Crystal record: TiVWFe5Co4 (P1)

TiVWFe5Co4 was derived from TiVWCo9 (R3m; itself a constructed crystal) by replacing 55.6% of the Co by Fe in an ordered pattern.

How was it computed?
VASP relaxed the cell in PBEsol, with PBE PAW potentials (Ti_sv, V_sv, Fe, Co, W_sv), a 500 eV cutoff, Gaussian smearing of 0.1 eV. A copy was also relaxed with the machine-learned potential PET-OMat-S.

Computing times, on virtual CPUs of a shared Intel Xeon server
Method | k-points | One run
PBEsol (VASP) | 7×7×7 | 9.6 min on 16 CPUs
r2SCAN (VASP) | 7×7×7 | 32 min on 16 CPUs
PET-OMat-S | n/a | under 1 s on 1 CPU
One run is the wall time to compute the 12-atom cell from scratch, at fixed geometry with those k-points, plus any analysis of its bands, orbitals and charges, which differs between methods.

The density of states is a broadened average over interpolated bands, and can be 20% or more from the value at the Fermi level itself. The spins were started parallel, and another order may lie lower.

Where are the atoms?
The crystal is triclinic, P1 (No. 1), with a = 4.994 Å, b = 5.015 Å, c = 6.723 Å, α = 68.5°, β = 68.2°, γ = 60.2°. Its sites are Ti (0.002, 0.001, 0.999); V (0.780, 0.785, 0.656); Fe (0.760, 0.293, 0.666), (0.997, 0.504, 0.996), (0.507, 0.503, 0.994), (0.232, 0.711, 0.335), (0.723, 0.710, 0.336); Co (0.278, 0.771, 0.667), (0.280, 0.288, 0.666), (0.504, 0.998, 0.995), (0.719, 0.227, 0.335); W (0.225, 0.216, 0.336).

What does the calculation predict?
Property | PBEsol | PET-OMat-S
Formation energy (eV/atom) | −0.125 | −0.087
Spin moment per atom (μB) | 0.38 | n/a
Volume per atom (Å³) | 11.01 | 11.52
Bulk modulus (GPa) | n/a | 75
Density of states within 0.4 eV of E_F (states/eV per atom) | 1.25 | n/a

It has no band gap in PBEsol, and the states at the Fermi level are mainly Fe d and Co d.

What is known of its stability?
At 0 K, PET-OMat-S finds no imaginary vibration in a supercell of 48 atoms.